Relaxed surfaces of YCu6O8 (Fm-3m)

Miller indices refer to the conventional cell with roughly a = 9.3 Å. A slab's termination, or an adsorbate's site, needn't be the most stable one. Unless it was free, the lattice is the bulk crystal's, which may come from another functional.

A (111) slab with O added as an adsorbate (12 Cu, 17 O and 2 Y atoms, net moment 4 μB), relaxed in r2SCAN with the first 15 atoms held:
31
Lattice="6.5073 0 0 -3.2536 5.6355 0 0 0 24.4675" pbc="T T F"
O 0 2.191 6.632
O -1.357 4.54 6.632
O 1.357 4.54 6.632
Y 0 0 7.163
Cu -1.599 2.834 7.262
Cu 1.599 2.834 7.262
Cu 0 5.603 7.262
O 1.907 1.101 7.936
O 4.6 1.101 7.936
O 3.254 3.433 7.936
O 0 0 9.456
Cu 1.627 0.939 9.836
Cu 4.88 0.939 9.836
Cu 3.254 3.757 9.836
O 3.254 1.878 10.217
O 1.367 0.791 11.712
O 5.131 0.789 11.739
O 3.241 4.047 11.732
Cu -1.641 4.696 12.43
Cu 0.003 1.86 12.46
Cu 1.622 4.702 12.461
Y 3.246 1.861 12.615
O -1.333 2.976 13.168
O 1.339 3.001 13.166
O -0.008 5.298 13.183
O 1.129 0.731 14.879
O 3.308 2.088 14.932
Cu -0.689 5.272 15.016
Cu 1.465 2.601 15.071
Cu -1.597 2.903 15.102
O -0.004 3.63 15.654

A (111) slab with OH added as an adsorbate (12 Cu, 1 H, 17 O and 2 Y atoms, net moment 3 μB), relaxed in r2SCAN with the first 15 atoms held:
32
Lattice="6.5073 0 0 -3.2536 5.6355 0 0 0 24.4675" pbc="T T F"
O 0 2.191 6.632
O -1.357 4.54 6.632
O 1.357 4.54 6.632
Y 0 0 7.163
Cu -1.599 2.834 7.262
Cu 1.599 2.834 7.262
Cu 0 5.603 7.262
O 1.907 1.101 7.936
O 4.6 1.101 7.936
O 3.254 3.433 7.936
O 0 0 9.456
Cu 1.627 0.939 9.836
Cu 4.88 0.939 9.836
Cu 3.254 3.757 9.836
O 3.254 1.878 10.217
O 1.374 0.773 11.741
O 5.135 0.793 11.738
O 3.271 4.059 11.741
Cu 0 1.879 12.467
Cu -1.628 4.697 12.49
Cu 1.627 4.696 12.467
Y 3.267 1.871 12.555
O -1.354 2.998 13.228
O 1.367 2.968 13.198
O -0.019 5.309 13.228
O 3.276 1.866 14.913
Cu -1.363 2.564 15.124
Cu 1.657 2.801 15.085
Cu 0.352 5.535 15.123
O 0.158 3.666 15.647
O 5.32 0.687 15.859
H 5.701 0.467 16.713

A (111) slab (12 Cu, 16 O and 2 Y atoms, net moment 2 μB), relaxed in r2SCAN with the first 15 atoms held:
30
Lattice="6.5073 0 0 -3.2536 5.6355 0 0 0 24.4675" pbc="T T F"
O -1.365 2.969 9.945
O 1.365 2.969 9.945
O 0 5.333 9.945
Cu 0 1.878 10.706
Y 3.254 1.878 10.706
Cu -1.627 4.696 10.706
Cu 1.627 4.696 10.706
O 1.365 0.788 11.467
O 5.143 0.788 11.467
O 3.254 4.06 11.467
O 3.254 1.878 13
Cu 1.627 0.939 13.381
Cu 4.88 0.939 13.381
Cu 3.254 3.757 13.381
O 0 0 13.762
O 0 3.757 7.502
Cu -1.567 2.853 8.034
Cu 1.567 2.853 8.034
Cu 0 5.566 8.034
O 3.254 1.878 8.115
O 1.907 1.101 15.281
O 4.6 1.101 15.281
O 3.254 3.433 15.281
Cu -1.599 2.834 15.955
Cu 1.599 2.834 15.955
Cu 0 5.603 15.955
Y 0 0 16.054
O 0 2.191 16.585
O -1.357 4.54 16.585
O 1.357 4.54 16.585

A (110) slab (24 Cu, 32 O and 4 Y atoms, net moment 3.3 μB), relaxed in r2SCAN with the first 22 atoms held:
60
Lattice="6.5073 0 0 0 9.2242 0 0 0 28.8607" pbc="T T F"
O 1.365 3.218 12.775
O 5.143 3.218 12.775
Cu 0 4.547 12.788
Y 3.254 4.547 12.788
O 1.365 5.877 12.8
O 5.143 5.877 12.8
Cu 0 9.16 12.788
O 0 1.245 14.188
O 0 7.803 14.172
Cu 1.627 2.231 14.422
Cu 4.88 2.231 14.422
Cu 1.627 6.843 14.422
Cu 4.88 6.843 14.422
O 3.254 3.217 14.657
O 3.254 5.883 14.673
O 1.889 7.808 16.044
O 4.618 7.808 16.044
O 1.889 1.244 16.069
O 4.618 1.244 16.069
Cu 3.254 4.526 16.057
Y 0 9.138 16.057
Cu 3.254 9.138 16.057
O 0 1.724 7.915
Cu 1.657 2.44 8.229
Cu 4.85 2.44 8.229
O 3.254 3.375 8.154
Y 0 9.161 9.47
Cu 3.254 4.523 9.582
O 1.861 7.848 9.581
O 4.646 7.848 9.581
Cu 3.254 9.061 9.64
O 1.951 1.175 9.654
O 4.556 1.175 9.654
O 3.254 5.867 10.88
O 3.254 3.142 10.956
Cu 1.637 2.186 11.221
Cu 4.87 2.186 11.221
Cu 1.626 6.868 11.153
Cu 4.881 6.868 11.153
O 0 1.238 11.375
O 0 7.833 11.39
O 3.254 3.163 17.444
O 3.254 5.79 17.475
Cu 1.625 6.752 17.614
Cu 4.882 6.752 17.614
Cu 1.623 2.21 17.707
Cu 4.884 2.21 17.707
O 0 7.699 17.827
O 0 1.196 18.001
Cu 0 4.41 19.213
O 1.304 5.741 19.203
O 5.203 5.741 19.203
Cu 0 9.004 19.241
O 1.39 3.193 19.267
O 5.117 3.193 19.267
Y 3.254 4.5 19.376
Cu 1.595 6.974 20.647
Cu 4.912 6.974 20.647
O 0 7.914 20.723
O 3.254 6.257 20.954

A (331) slab (30 Cu, 40 O and 5 Y atoms, net moment 4.7 μB), relaxed in r2SCAN with the first 32 atoms held:
75
Lattice="6.5073 0 0 3.2536 14.1963 0 0 0 27.4482" pbc="T T F"
O 1.889 0.166 11.595
O 4.618 0.166 11.595
O 3.254 4.95 11.898
Cu 1.627 4.073 12.363
Cu 4.88 4.073 12.363
Cu 6.507 11.171 12.363
O 6.507 3.197 12.828
O 5.143 7.98 13.131
O 7.872 7.98 13.131
O 6.507 0.599 13.426
Y 3.254 6.683 13.425
Cu 6.507 6.683 13.425
O 6.507 12.768 13.424
Cu 4.88 13.781 13.425
Cu 8.134 13.781 13.425
O 1.365 5.386 13.719
O 5.143 5.386 13.719
O 6.507 10.17 14.022
Cu 6.507 2.195 14.487
Cu 4.88 9.293 14.487
Cu 8.134 9.293 14.487
O 3.254 8.417 14.952
O 4.618 13.2 15.255
O 8.396 13.2 15.255
O 6.507 3.792 15.548
Cu 1.627 4.805 15.549
Cu 4.88 4.805 15.549
Cu 3.254 11.903 15.549
Y 6.507 11.903 15.549
O 3.254 5.818 15.55
O 4.618 10.606 15.843
O 8.396 10.606 15.843
O 6.507 8.312 8.03
Cu 4.848 7.67 8.483
Cu 8.167 7.67 8.483
O 3.254 6.734 8.633
O 4.64 11.697 9.04
O 8.375 11.697 9.04
Y 6.507 10.396 9.137
Cu 3.254 10.523 9.322
O 4.558 9.225 9.576
O 8.456 9.225 9.576
O 3.254 13.821 9.976
Cu 3.254 6.019 10.331
Cu 4.862 13.007 10.314
Cu 8.153 13.007 10.314
O 6.507 12.174 10.713
O 1.884 2.715 11.127
O 4.623 2.715 11.127
Y 6.507 1.476 11.288
O 6.507 9.608 11.279
Cu 3.254 1.483 11.352
O 3.254 7.648 11.368
Cu 4.877 8.628 11.358
Cu 8.137 8.628 11.358
O 6.507 1.236 16.162
Cu 1.64 0.344 16.548
Cu 4.867 0.344 16.548
Cu 3.254 7.421 16.593
O 6.507 13.62 17.04
O 1.865 4.199 17.311
O 4.643 4.199 17.311
Cu 3.254 3.002 17.534
Cu 4.816 9.899 17.614
Cu 8.198 9.899 17.614
Y 6.507 2.933 17.713
O 1.957 1.696 17.829
O 4.55 1.696 17.829
O 3.254 8.875 17.775
O 6.507 10.79 17.903
Cu 6.507 12.536 18.654
Cu 1.662 0.721 19.473
Cu 4.845 0.721 19.473
O 6.507 1.486 19.61
O 6.507 14.006 19.768
